Relaxed structures from a DFT study of As on Ir's site at the intrinsic stacking fault on (111) in Ir (Fm-3m)

They can include metastable forms and reference structures, such as a clean host or a free molecule. Learned potentials proposed many of the starting structures, and made any amorphous part.

A guest at one site (AsIr131), relaxed in r2SCAN:
132
Lattice="8.1569 -4.7094 0 0 9.4187 0 0 0 24.4309" pbc="T T T"
Ir 5.437 -3.138 2.213
Ir 1.359 -0.785 2.214
Ir 4.081 -0.786 2.216
Ir 6.796 -0.785 2.213
Ir 0 1.57 2.214
Ir 2.719 1.57 2.214
Ir 5.439 1.571 2.213
Ir 1.359 3.927 2.216
Ir 4.08 3.925 2.213
Ir 6.795 3.923 2.216
Ir 0.001 6.278 2.213
Ir 2.718 6.278 2.213
Ir 6.799 -3.926 4.43
Ir 2.719 -1.568 4.43
Ir 5.442 -1.572 4.441
Ir 1.359 0.785 4.437
Ir 4.077 0.784 4.43
Ir 6.797 0.785 4.43
Ir 0.002 3.139 4.43
Ir 2.717 3.139 4.43
Ir 5.434 3.137 4.441
Ir 1.359 5.499 4.441
Ir 4.078 5.494 4.43
Ir 0 7.851 4.43
Ir 6.788 -2.349 6.645
Ir 4.088 2.36 6.645
Ir 1.359 7.053 6.645
Ir 0.001 0.001 6.658
Ir 2.718 0.001 6.658
Ir 5.436 0.003 6.657
Ir 8.155 -0.003 6.657
Ir 1.359 2.354 6.658
Ir 6.801 2.355 6.657
Ir 2.72 4.706 6.657
Ir 5.44 4.712 6.657
Ir 4.075 7.064 6.657
Ir 5.437 -3.136 8.868
Ir 8.151 -3.136 8.869
Ir 4.065 -0.777 8.878
Ir 6.794 -0.786 8.868
Ir 2.725 1.573 8.869
Ir 5.438 1.573 8.868
Ir 1.359 3.909 8.878
Ir 4.082 3.923 8.868
Ir 6.811 3.932 8.878
Ir 0.003 6.277 8.868
Ir 2.716 6.277 8.868
Ir 1.359 8.627 8.869
Ir 5.443 -1.573 11.088
Ir 8.151 -1.548 11.085
Ir 4.1 0.779 11.085
Ir 6.797 0.785 11.087
Ir 5.433 3.137 11.088
Ir 8.141 3.124 11.085
Ir 2.725 3.161 11.085
Ir 1.359 5.5 11.088
Ir 4.078 5.494 11.087
Ir 6.776 5.488 11.085
Ir 2.735 7.833 11.085
As 1.359 0.785 11.156
Ir 8.134 -3.126 13.326
Ir 4.068 -0.779 13.33
Ir 6.797 -0.784 13.34
Ir 2.742 1.583 13.326
Ir 5.439 1.569 13.34
Ir 8.156 1.569 13.34
Ir 1.359 3.912 13.33
Ir 4.078 3.926 13.34
Ir 6.808 3.931 13.33
Ir 2.72 6.278 13.34
Ir 5.437 6.278 13.34
Ir 1.359 8.607 13.326
Ir 1.359 0.785 15.54
Ir 2.722 -1.567 15.552
Ir 5.441 -1.571 15.555
Ir 4.078 0.781 15.552
Ir 6.797 0.785 15.551
Ir 0.004 3.141 15.552
Ir 2.715 3.141 15.552
Ir 5.435 3.138 15.555
Ir 8.154 3.142 15.552
Ir 1.359 5.498 15.555
Ir 4.078 5.494 15.551
Ir 6.798 5.49 15.552
Ir 4.077 -2.354 17.763
Ir 6.797 -2.354 17.766
Ir 0.001 0.001 17.761
Ir 2.718 0.001 17.761
Ir 5.436 0.001 17.763
Ir 1.359 2.353 17.761
Ir 4.079 2.355 17.766
Ir 6.799 2.356 17.763
Ir 0 4.708 17.763
Ir 2.719 4.708 17.763
Ir 5.44 4.71 17.763
Ir 1.359 7.064 17.766
Ir 5.438 -3.139 19.987
Ir 1.359 -0.785 19.987
Ir 4.078 -0.785 19.987
Ir 6.797 -0.785 19.987
Ir 0 1.57 19.987
Ir 2.719 1.57 19.987
Ir 5.438 1.57 19.987
Ir 1.359 3.924 19.987
Ir 4.079 3.924 19.987
Ir 6.798 3.925 19.987
Ir 0 6.279 19.987
Ir 2.719 6.279 19.987
Ir 6.797 -3.925 22.206
Ir 2.719 -1.57 22.206
Ir 5.437 -1.569 22.207
Ir 1.359 0.785 22.206
Ir 4.079 0.785 22.206
Ir 6.797 0.785 22.204
Ir 0 3.14 22.206
Ir 2.719 3.14 22.206
Ir 5.439 3.14 22.207
Ir 1.359 5.493 22.207
Ir 4.078 5.494 22.204
Ir 0 7.849 22.206
Ir 4.078 -2.354 24.426
Ir 6.798 -2.355 24.426
Ir 0.001 0.001 24.423
Ir 2.718 0.001 24.423
Ir 5.438 0 24.426
Ir 1.359 2.354 24.423
Ir 4.078 2.354 24.426
Ir 6.798 2.355 24.426
Ir 0 4.709 24.426
Ir 2.719 4.709 24.426
Ir 5.438 4.709 24.426
Ir 1.359 7.064 24.426

A guest at one site (AsIr131), relaxed in r2SCAN:
132
Lattice="8.1569 -4.7094 0 0 9.4187 0 0 0 24.4309" pbc="T T T"
Ir 5.438 -3.14 2.212
Ir 1.359 -0.785 2.209
Ir 4.079 -0.785 2.209
Ir 6.801 -0.787 2.221
Ir 0 1.569 2.209
Ir 2.719 1.57 2.213
Ir 5.438 1.569 2.209
Ir 1.36 3.925 2.209
Ir 4.078 3.925 2.209
Ir 6.794 3.922 2.221
Ir 0 6.279 2.212
Ir 2.719 6.284 2.221
Ir 6.8 -3.921 4.434
Ir 5.434 -1.569 4.434
Ir 8.152 -1.567 4.422
Ir 1.36 0.785 4.429
Ir 4.078 0.785 4.429
Ir 6.795 0.788 4.434
Ir 2.719 3.139 4.429
Ir 5.443 3.142 4.422
Ir 1.358 5.491 4.434
Ir 4.08 5.491 4.434
Ir 0.004 7.85 4.434
Ir 2.719 7.843 4.422
Ir 2.719 -0.012 6.64
Ir 1.349 2.361 6.64
Ir 4.089 2.361 6.64
Ir 6.794 -2.352 6.655
Ir 0.009 0.005 6.664
Ir 5.429 0.005 6.664
Ir 8.153 0.002 6.655
Ir 6.801 2.357 6.655
Ir 2.719 4.699 6.664
Ir 5.442 4.711 6.655
Ir 1.36 7.06 6.655
Ir 4.078 7.06 6.655
Ir 5.438 -3.14 8.873
Ir 8.15 -3.137 8.872
Ir 4.079 -0.792 8.872
Ir 6.798 -0.785 8.874
As 2.719 1.57 8.926
Ir 5.445 1.572 8.872
Ir 1.354 3.929 8.872
Ir 4.084 3.929 8.872
Ir 6.797 3.924 8.874
Ir 0 6.279 8.873
Ir 2.719 6.28 8.874
Ir 1.358 8.627 8.872
Ir 2.719 -1.556 11.086
Ir 5.439 -1.571 11.091
Ir 1.344 0.776 11.095
Ir 4.094 0.776 11.095
Ir 6.799 0.785 11.091
Ir 0.012 3.133 11.086
Ir 5.426 3.133 11.086
Ir 8.156 3.138 11.091
Ir 2.719 3.157 11.095
Ir 1.359 5.496 11.091
Ir 4.079 5.496 11.091
Ir 6.796 5.494 11.091
Ir 5.438 -3.14 13.334
Ir 8.156 -3.138 13.34
Ir 4.078 -0.787 13.34
Ir 6.794 -0.783 13.341
Ir 2.719 1.57 13.324
Ir 5.439 1.571 13.34
Ir 1.358 3.925 13.34
Ir 4.08 3.925 13.34
Ir 6.801 3.926 13.341
Ir 0 6.279 13.334
Ir 2.719 6.275 13.341
Ir 1.36 8.632 13.34
Ir 6.798 -3.922 15.549
Ir 5.435 -1.57 15.549
Ir 1.361 0.786 15.549
Ir 4.077 0.786 15.549
Ir 6.796 0.787 15.549
Ir 2.719 3.138 15.549
Ir 1.358 5.492 15.549
Ir 4.08 5.492 15.549
Ir 0.002 7.849 15.549
Ir 2.719 -1.571 15.554
Ir -0.001 3.14 15.554
Ir 5.439 3.14 15.554
Ir 4.079 -2.354 17.763
Ir 6.798 -2.355 17.763
Ir 0 0 17.763
Ir 2.719 0.001 17.764
Ir 5.438 0 17.763
Ir 1.36 2.354 17.764
Ir 4.078 2.354 17.764
Ir 6.797 2.354 17.763
Ir 0.001 4.709 17.763
Ir 2.719 4.71 17.763
Ir 5.437 4.709 17.763
Ir 1.359 7.065 17.763
Ir 5.438 -3.14 19.985
Ir 1.36 -0.786 19.987
Ir 4.078 -0.786 19.987
Ir 6.797 -0.784 19.988
Ir 0 1.57 19.987
Ir 2.719 1.57 19.988
Ir 5.438 1.57 19.987
Ir 1.359 3.924 19.987
Ir 4.079 3.924 19.987
Ir 6.798 3.925 19.988
Ir 0 6.279 19.985
Ir 2.719 6.278 19.988
Ir 6.798 -3.924 22.207
Ir 2.719 -1.57 22.206
Ir 5.437 -1.569 22.207
Ir 1.36 0.785 22.203
Ir 4.078 0.785 22.203
Ir 6.797 0.785 22.207
Ir 0 3.139 22.206
Ir 2.719 3.139 22.203
Ir 5.438 3.139 22.206
Ir 1.359 5.494 22.207
Ir 4.078 5.494 22.207
Ir 0 7.849 22.207
Ir 4.078 -2.355 24.424
Ir 6.797 -2.354 24.424
Ir -0.001 0 24.426
Ir 2.719 0 24.424
Ir 5.438 0 24.426
Ir 1.36 2.354 24.424
Ir 4.078 2.354 24.424
Ir 6.798 2.355 24.424
Ir -0.001 4.71 24.424
Ir 2.719 4.71 24.426
Ir 5.439 4.71 24.424
Ir 1.36 7.063 24.424

A guest at one site (AsIr131), relaxed in r2SCAN:
132
Lattice="8.1569 -4.7094 0 0 9.4187 0 0 0 24.4309" pbc="T T T"
Ir 4.082 -2.357 0.001
Ir 4.075 2.353 0.001
Ir 0 4.713 0.001
Ir 5.433 -3.137 2.203
Ir 1.359 -0.785 2.209
Ir 4.076 -0.781 2.215
Ir 6.795 -0.789 2.215
Ir 0 1.569 2.209
Ir 2.724 1.573 2.203
Ir 5.442 1.57 2.215
Ir 1.362 3.921 2.215
Ir 4.08 3.928 2.215
Ir 6.798 3.925 2.209
Ir 0 6.273 2.203
Ir 2.715 6.279 2.215
Ir 6.789 -3.92 4.417
Ir 2.712 -1.566 4.439
Ir 5.434 -1.569 4.432
Ir 1.368 0.79 4.417
Ir 4.081 0.788 4.432
Ir 6.798 0.781 4.432
Ir 0 3.131 4.439
Ir 2.723 3.141 4.432
Ir 5.445 3.144 4.439
Ir 1.358 5.49 4.432
Ir 4.075 5.497 4.432
Ir 0 7.839 4.417
Ir 4.078 -2.354 6.659
Ir 6.793 -2.347 6.658
As 0 0 6.659
Ir 2.727 0 6.658
Ir 5.438 0 6.659
Ir 6.793 2.347 6.658
Ir 1.364 2.362 6.658
Ir 4.079 2.355 6.659
Ir 0 4.709 6.659
Ir 2.719 4.709 6.659
Ir 5.429 4.71 6.658
Ir 1.364 7.057 6.658
Ir 5.446 -3.144 8.869
Ir 1.365 -0.788 8.889
Ir 4.081 -0.788 8.876
Ir 6.799 -0.781 8.876
Ir 0 1.576 8.889
Ir 2.711 1.565 8.869
Ir 5.434 1.569 8.876
Ir 1.358 3.929 8.876
Ir 4.075 3.921 8.876
Ir 6.792 3.922 8.889
Ir 0 6.288 8.869
Ir 2.723 6.278 8.876
Ir 6.797 -3.924 11.095
Ir 2.721 -1.571 11.101
Ir 5.441 -1.57 11.087
Ir 1.36 0.785 11.095
Ir 4.077 0.782 11.087
Ir 6.796 0.788 11.087
Ir 0 3.142 11.101
Ir 2.716 3.14 11.087
Ir 5.436 3.138 11.101
Ir 1.361 5.497 11.087
Ir 4.08 5.491 11.087
Ir 0 7.849 11.095
Ir 5.437 -3.139 13.338
Ir 1.362 -0.786 13.337
Ir 4.076 -0.786 13.335
Ir 6.799 -0.786 13.335
Ir 0 1.572 13.337
Ir 2.72 1.57 13.338
Ir 5.438 1.572 13.335
Ir 1.357 3.923 13.335
Ir 4.081 3.923 13.335
Ir 6.795 3.923 13.337
Ir 0 6.278 13.338
Ir 2.719 6.282 13.335
Ir 6.797 -3.924 15.549
Ir 5.439 -1.569 15.547
Ir 1.36 0.785 15.549
Ir 4.078 0.784 15.547
Ir 6.796 0.786 15.547
Ir 2.718 3.14 15.547
Ir 1.361 5.495 15.547
Ir 4.079 5.493 15.547
Ir 0 7.849 15.549
Ir 2.72 -1.57 15.551
Ir 0 3.141 15.551
Ir 5.437 3.139 15.551
Ir 4.078 -2.354 17.764
Ir 6.798 -2.355 17.763
Ir 0 0 17.762
Ir 2.718 0 17.763
Ir 5.438 0 17.761
Ir 1.359 2.354 17.763
Ir 4.079 2.355 17.764
Ir 6.798 2.355 17.763
Ir 0 4.709 17.764
Ir 2.719 4.709 17.761
Ir 5.439 4.71 17.763
Ir 1.359 7.065 17.763
Ir 5.438 -3.14 19.986
Ir 1.359 -0.785 19.983
Ir 4.079 -0.785 19.987
Ir 6.797 -0.784 19.987
Ir 0 1.569 19.983
Ir 2.719 1.57 19.986
Ir 5.438 1.569 19.987
Ir 1.36 3.925 19.987
Ir 4.078 3.924 19.987
Ir 6.798 3.925 19.983
Ir 0 6.279 19.986
Ir 2.719 6.279 19.987
Ir 6.798 -3.925 22.204
Ir 2.719 -1.57 22.206
Ir 5.437 -1.569 22.204
Ir 1.359 0.785 22.204
Ir 4.079 0.786 22.204
Ir 6.798 0.784 22.204
Ir 0 3.14 22.206
Ir 2.72 3.14 22.204
Ir 5.438 3.14 22.206
Ir 1.359 5.493 22.204
Ir 4.077 5.495 22.204
Ir 0 7.85 22.204
Ir 6.798 -2.354 24.421
Ir 0 0 24.425
Ir 2.719 -0.001 24.421
Ir 5.438 0 24.423
Ir 1.358 2.355 24.421
Ir 6.796 2.355 24.421
Ir 2.719 4.709 24.423
Ir 5.438 4.708 24.421
Ir 1.36 7.065 24.421

A guest at one site (AsIr131), relaxed in r2SCAN:
132
Lattice="8.1569 -4.7094 0 0 9.4187 0 0 0 24.4309" pbc="T T T"
Ir 0.008 0.005 0
Ir 5.429 0.005 0
Ir 2.719 4.7 0
Ir 5.438 -3.14 2.215
Ir 8.149 -3.139 2.215
Ir 4.082 -0.792 2.215
Ir 6.797 -0.785 2.215
As 2.719 1.57 2.219
Ir 5.446 1.57 2.215
Ir 1.355 3.931 2.215
Ir 4.083 3.931 2.215
Ir 6.797 3.924 2.215
Ir 0 6.279 2.215
Ir 2.719 6.279 2.215
Ir 1.356 8.627 2.215
Ir 2.719 -1.561 4.43
Ir 5.442 -1.571 4.438
Ir 6.801 0.782 4.438
Ir 0.008 3.135 4.43
Ir 5.43 3.135 4.43
Ir 8.153 3.138 4.438
Ir 1.36 5.499 4.438
Ir 4.078 5.499 4.438
Ir 6.794 5.491 4.438
Ir 1.351 0.78 4.452
Ir 4.087 0.78 4.452
Ir 2.719 3.15 4.452
Ir 4.081 -2.35 6.659
Ir 6.8 -2.359 6.659
Ir 2.719 0 6.664
Ir 5.443 -0.003 6.672
Ir 1.359 2.355 6.664
Ir 4.079 2.355 6.664
Ir 6.795 2.351 6.659
Ir 0.005 4.709 6.659
Ir 2.719 4.715 6.672
Ir 5.433 4.709 6.659
Ir 8.152 4.706 6.672
Ir 1.357 7.068 6.659
Ir 5.438 -3.14 8.877
Ir 1.361 -0.785 8.88
Ir 4.077 -0.785 8.88
Ir 6.795 -0.784 8.868
Ir 0 1.571 8.88
Ir 2.719 1.57 8.874
Ir 5.438 1.571 8.88
Ir 1.359 3.924 8.88
Ir 4.079 3.924 8.88
Ir 6.8 3.926 8.868
Ir 0 6.279 8.877
Ir 2.719 6.277 8.868
Ir 2.719 -1.57 11.087
Ir 5.439 -1.57 11.089
Ir 1.36 0.785 11.089
Ir 4.078 0.785 11.089
Ir 6.798 0.784 11.089
Ir 0 3.139 11.087
Ir 2.719 3.139 11.089
Ir 5.438 3.139 11.087
Ir 8.156 3.139 11.089
Ir 1.36 5.495 11.089
Ir 4.078 5.495 11.089
Ir 6.797 5.494 11.089
Ir 5.438 -3.14 13.332
Ir 1.359 -0.785 13.334
Ir 4.079 -0.785 13.334
Ir 6.797 -0.784 13.336
Ir -0.001 1.569 13.334
Ir 2.719 1.57 13.332
Ir 5.439 1.569 13.334
Ir 1.359 3.925 13.334
Ir 4.078 3.925 13.334
Ir 6.798 3.925 13.336
Ir 0 6.279 13.332
Ir 2.719 6.278 13.336
Ir 6.797 -3.925 15.548
Ir 2.719 -1.57 15.547
Ir 5.438 -1.57 15.548
Ir 1.361 0.785 15.544
Ir 4.077 0.785 15.544
Ir 6.797 0.784 15.548
Ir -0.001 3.14 15.547
Ir 2.719 3.138 15.544
Ir 5.438 3.14 15.547
Ir 1.36 5.495 15.548
Ir 4.078 5.495 15.548
Ir -0.001 7.849 15.548
Ir 6.797 -2.354 17.76
Ir 0 0 17.763
Ir 2.719 0 17.76
Ir 5.438 0 17.763
Ir 8.156 0 17.76
Ir 1.359 2.355 17.76
Ir 4.078 2.355 17.76
Ir 6.798 2.355 17.76
Ir 2.719 4.709 17.763
Ir 5.439 4.709 17.76
Ir 1.36 7.063 17.76
Ir 4.078 7.063 17.76
Ir 5.438 -3.14 19.983
Ir 1.359 -0.785 19.98
Ir 4.079 -0.785 19.98
Ir 6.801 -0.787 19.992
Ir 0 1.569 19.98
Ir 2.719 1.57 19.986
Ir 5.438 1.569 19.98
Ir 1.36 3.925 19.98
Ir 4.078 3.925 19.98
Ir 6.794 3.923 19.992
Ir 0 6.279 19.983
Ir 2.719 6.283 19.992
Ir 6.8 -3.921 22.206
Ir 5.433 -1.569 22.206
Ir 8.152 -1.567 22.193
Ir 1.36 0.785 22.201
Ir 4.078 0.785 22.201
Ir 6.795 0.789 22.206
Ir 2.719 3.139 22.201
Ir 5.443 3.143 22.193
Ir 1.358 5.49 22.206
Ir 4.08 5.49 22.206
Ir 0.005 7.85 22.206
Ir 2.719 7.843 22.193
Ir 6.794 -2.352 24.423
Ir 2.719 -0.009 24.41
Ir 8.153 0.001 24.423
Ir 1.351 2.359 24.41
Ir 4.087 2.359 24.41
Ir 6.8 2.357 24.423
Ir 5.441 4.711 24.423
Ir 1.36 7.06 24.423
Ir 4.078 7.06 24.423

A guest at one site (AsIr131), relaxed in r2SCAN:
132
Lattice="8.1569 -4.7094 0 0 9.4187 0 0 0 24.4309" pbc="T T T"
Ir 5.446 -3.144 2.21
Ir 1.367 -0.789 2.232
Ir 4.081 -0.788 2.218
Ir 6.799 -0.781 2.218
Ir 0 1.578 2.232
Ir 2.711 1.565 2.21
Ir 5.434 1.569 2.218
Ir 1.358 3.928 2.218
Ir 4.076 3.921 2.218
Ir 6.79 3.92 2.232
Ir 0 6.288 2.21
Ir 2.723 6.278 2.218
Ir 6.797 -3.924 4.441
Ir 2.725 -1.573 4.448
Ir 5.442 -1.57 4.435
Ir 1.359 0.785 4.441
Ir 4.076 0.781 4.435
Ir 6.795 0.789 4.435
Ir 0 3.147 4.448
Ir 2.714 3.139 4.435
Ir 5.432 3.136 4.448
Ir 1.362 5.498 4.435
Ir 4.081 5.49 4.435
Ir 0 7.849 4.441
Ir 4.075 -2.352 6.653
Ir 6.797 -2.355 6.665
Ir 0 0 6.659
Ir 2.719 0 6.665
Ir 5.438 0 6.662
Ir 1.36 2.354 6.665
Ir 4.082 2.357 6.653
Ir 6.798 2.355 6.665
Ir 0 4.705 6.653
Ir 2.719 4.709 6.662
Ir 5.438 4.71 6.665
Ir 1.359 7.064 6.665
Ir 5.436 -3.139 8.872
Ir 1.359 -0.785 8.875
Ir 4.079 -0.786 8.876
Ir 6.798 -0.784 8.876
Ir 0 1.569 8.875
Ir 2.72 1.571 8.872
Ir 5.437 1.569 8.876
Ir 1.359 3.926 8.876
Ir 4.078 3.924 8.876
Ir 6.798 3.925 8.875
Ir 0 6.277 8.872
Ir 2.72 6.279 8.876
Ir 6.798 -3.925 11.089
Ir 2.718 -1.569 11.088
Ir 5.438 -1.57 11.087
Ir 1.358 0.784 11.089
Ir 4.078 0.785 11.087
Ir 6.798 0.785 11.087
Ir 0 3.138 11.088
Ir 2.719 3.139 11.087
Ir 5.439 3.14 11.088
Ir 1.359 5.495 11.087
Ir 4.079 5.494 11.087
Ir 0 7.85 11.089
Ir 5.439 -3.14 13.333
Ir 1.358 -0.784 13.332
Ir 4.078 -0.785 13.334
Ir 6.798 -0.785 13.334
Ir 0 1.569 13.332
Ir 2.718 1.569 13.333
Ir 5.438 1.57 13.334
Ir 1.359 3.924 13.334
Ir 4.079 3.924 13.334
Ir 6.798 3.925 13.332
Ir 0 6.28 13.333
Ir 2.719 6.28 13.334
Ir 6.798 -3.925 15.546
Ir 2.72 -1.571 15.549
Ir 5.437 -1.569 15.545
Ir 1.359 0.785 15.546
Ir 4.079 0.786 15.545
Ir 6.798 0.784 15.545
Ir 0 3.141 15.549
Ir 2.72 3.14 15.545
Ir 5.436 3.139 15.549
Ir 1.359 5.493 15.545
Ir 4.078 5.495 15.545
Ir 0 7.849 15.546
Ir 4.082 -2.357 17.768
Ir 6.798 -2.355 17.757
Ir 0 0 17.762
Ir 2.719 0 17.757
Ir 5.438 0 17.759
Ir 1.359 2.355 17.757
Ir 4.075 2.352 17.768
Ir 6.797 2.355 17.757
Ir 0 4.714 17.768
Ir 2.719 4.709 17.759
Ir 5.438 4.709 17.757
Ir 1.36 7.064 17.757
Ir 5.432 -3.136 19.973
Ir 1.359 -0.785 19.981
Ir 4.076 -0.781 19.986
Ir 6.795 -0.789 19.986
Ir 0 1.57 19.981
Ir 2.725 1.573 19.973
Ir 5.442 1.57 19.986
Ir 1.362 3.92 19.986
Ir 4.081 3.928 19.986
Ir 6.797 3.924 19.981
Ir 0 6.272 19.973
Ir 2.714 6.279 19.986
Ir 6.79 -3.92 22.189
Ir 2.711 -1.565 22.211
Ir 5.434 -1.569 22.203
Ir 1.367 0.789 22.189
Ir 4.081 0.788 22.203
Ir 6.799 0.781 22.203
Ir 0 3.131 22.211
Ir 2.723 3.14 22.203
Ir 5.446 3.144 22.211
Ir 1.358 5.49 22.203
Ir 4.076 5.497 22.203
Ir 0 7.841 22.189
Ir 4.078 -2.355 24.426
Ir 6.794 -2.349 24.426
As 0 0 24.426
Ir 2.726 0 24.426
Ir 5.438 0 24.426
Ir 6.794 2.349 24.426
Ir 1.363 2.361 24.426
Ir 4.078 2.355 24.426
Ir 0 4.709 24.426
Ir 2.719 4.709 24.426
Ir 5.431 4.709 24.426
Ir 1.363 7.058 24.426
